Relaxed surfaces of Zn2AgGaS4 (Pmn21)

Miller indices refer to the conventional cell with roughly a = 7.8 Å, b = 6.7 Å, c = 6.3 Å. A slab's termination, or an adsorbate's site, needn't be the most stable one. Unless it was free, the lattice is the bulk crystal's, which may come from another functional.

A (110) slab (6 Ag, 6 Ga, 24 S and 12 Zn atoms), relaxed in r2SCAN:
48
Lattice="6.3616 0 0 0 10.2353 0 0 0 28.6342" pbc="T T F"
S 0.555 2.383 7.179
S 4.061 10.057 7.543
Ag 2.925 2.005 7.653
Zn 6.136 0.481 8.081
S 0.855 5.877 8.415
Ga 0.091 3.781 8.865
S 4.12 3.79 9.011
Zn 2.993 5.746 9.077
S 0.946 9.352 9.508
Ga 3.234 9.512 9.539
Zn 0.045 7.276 10.077
S 4.076 7.441 10.079
S 0.887 3.061 10.896
Zn 3.23 2.869 10.981
S 3.84 0.642 11.306
Ag 0.006 0.7 11.277
S 0.646 6.593 12.263
Ag 3.16 6.551 12.287
Zn 0.041 4.348 12.637
S 4.062 4.217 12.706
Zn 3.211 10.18 13.463
S 0.867 10.122 13.552
Ga 0.043 8.038 13.935
S 4.119 8.109 14.051
S 0.938 3.43 14.583
Ga 3.224 3.502 14.699
S 4.048 1.417 15.083
Zn 0.03 1.36 15.171
S 0.881 7.323 15.928
Zn 3.221 7.192 15.998
Ag 6.341 4.988 16.347
S 3.827 4.947 16.371
S 0.66 0.662 17.328
Ag 3.187 0.604 17.357
S 4.068 8.478 17.738
Zn 0.049 8.671 17.653
S 0.895 4.099 18.556
Zn 3.226 4.264 18.557
Ga 0.053 2.028 19.095
S 4.127 2.188 19.126
Zn 6.174 5.794 19.557
S 0.939 7.75 19.624
Ga 3.272 7.758 19.77
S 4.036 5.662 20.219
Zn 2.955 0.823 20.553
Ag 6.105 9.535 20.981
S 0.88 1.483 21.091
S 3.736 9.157 21.455

A (120) slab (8 Ag, 8 Ga, 32 S and 16 Zn atoms), relaxed in r2SCAN:
64
Lattice="6.3616 0 0 0 16.9584 0 0 0 27.6051" pbc="T T F"
S 4.066 0.67 7.102
S 0.562 3.231 7.503
Zn 6.135 1.144 7.799
Ag 2.92 2.695 7.851
S 4.028 14.244 8.532
S 0.986 16.305 8.614
Ga 3.31 16.351 8.782
Zn 6.1 14.515 9.246
Ga 0.095 4.07 9.521
S 4.121 4.069 9.641
S 0.859 6.206 9.759
S 4.024 10.494 10.138
Zn 3.005 5.902 10.344
Ag 3.253 12.878 10.487
S 0.716 12.979 10.678
Ag 0.035 0.342 10.789
Zn 6.09 10.91 10.826
S 3.858 0.309 10.878
Zn 3.24 2.539 11.192
S 0.89 2.732 11.217
Zn 0.034 7.06 11.75
S 4.063 7.242 11.819
S 0.945 9.235 11.787
Ga 3.235 9.399 11.907
Ga 0.066 13.878 12.704
S 4.14 13.858 12.711
S 0.892 15.979 12.847
Zn 3.248 16.009 12.759
S 4.074 3.364 13.237
Zn 0.066 3.482 13.257
S 0.645 5.741 13.617
Ag 3.169 5.713 13.681
Ag 6.35 10.236 13.924
S 3.826 10.207 13.988
Zn 3.247 12.467 14.348
S 0.893 12.585 14.368
Zn 0.067 16.899 14.846
S 4.073 16.928 14.758
S 0.959 2.091 14.894
Ga 3.247 2.071 14.901
Ga 0.054 6.55 15.698
S 4.125 6.714 15.819
S 0.882 8.706 15.786
Zn 3.215 8.889 15.855
S 4.07 13.217 16.388
Zn 0.059 13.41 16.413
S 0.677 15.64 16.727
Zn 2.909 5.039 16.779
Ag 3.216 15.606 16.816
S 3.897 2.97 16.927
Ag 0.072 3.071 17.119
Zn 6.186 10.046 17.261
S 0.843 5.455 17.467
S 4.04 9.743 17.847
S 0.94 11.88 17.964
Ga 3.275 11.879 18.084
Zn 2.919 1.434 18.359
Ga 0.13 16.556 18.823
S 4.167 16.602 18.991
S 0.847 1.705 19.074
Ag 6.101 13.253 19.754
Zn 2.954 14.805 19.806
S 3.743 12.718 20.102
S 0.885 15.279 20.503

A (010) slab (4 Ag, 4 Ga, 16 S and 8 Zn atoms), relaxed in r2SCAN:
32
Lattice="6.3616 0 0 0 7.8065 0 0 0 25.4961" pbc="T T F"
S 3.993 1.841 7.088
S 3.993 5.966 7.088
Zn 6.071 1.918 7.829
Zn 6.071 5.889 7.829
S 0.957 0 7.962
Ga 3.287 0 8.152
Ag 3.24 3.903 8.314
S 0.696 3.903 8.49
Ag 0.001 0 10.354
S 3.828 0 10.431
Ga 0.062 3.903 10.707
S 4.136 3.903 10.744
Zn 3.24 1.938 11.619
Zn 3.24 5.869 11.619
S 0.886 2.031 11.679
S 0.886 5.775 11.679
S 4.066 1.872 13.817
S 4.066 5.935 13.817
Zn 0.059 1.965 13.877
Zn 0.059 5.841 13.877
S 0.955 0 14.752
Ga 3.243 0 14.789
S 0.648 3.903 15.065
Ag 3.181 3.903 15.142
S 3.877 0 17.006
Ag 0.059 0 17.182
Ga 0.106 3.903 17.344
S 4.137 3.903 17.534
Zn 2.89 1.986 17.667
Zn 2.89 5.821 17.667
S 0.812 2.063 18.409
S 0.812 5.744 18.409

A (100) slab (4 Ag, 4 Ga, 16 S and 8 Zn atoms), relaxed in r2SCAN with the first 16 atoms held:
32
Lattice="6.3616 0 0 0 6.6197 0 0 0 28.1784" pbc="T T F"
S 4.028 4.381 11.103
Zn 3.187 2.204 11.213
Zn 0.006 4.416 11.227
S 0.847 2.238 11.337
Ga 0.014 1.185 13.172
S 4.088 1.307 13.172
S 0.618 5.597 13.172
Ag 3.134 5.563 13.172
S 0.847 2.238 15.007
Zn 3.187 2.204 15.13
Zn 0.006 4.416 15.117
S 4.028 4.381 15.241
S 3.799 1.023 17.075
Ag 6.315 1.057 17.075
S 0.908 5.312 17.075
Ga 3.195 5.435 17.075
S 0.833 2.133 6.865
S 4.027 4.37 7.401
Zn 2.84 2.424 7.738
Zn 6.231 3.881 7.823
Ag 0.05 1.198 9.071
Ga 3.202 5.422 9.242
S 3.845 1.016 9.285
S 0.89 5.356 9.281
S 4.016 4.384 18.911
Zn 3.23 2.178 19.065
Zn 0 4.43 19.061
S 0.873 2.264 19.168
Ga 6.086 0.854 20.464
Ag 2.937 5.942 20.575
S 0.549 5.531 21.021
S 4.082 1.455 21.081
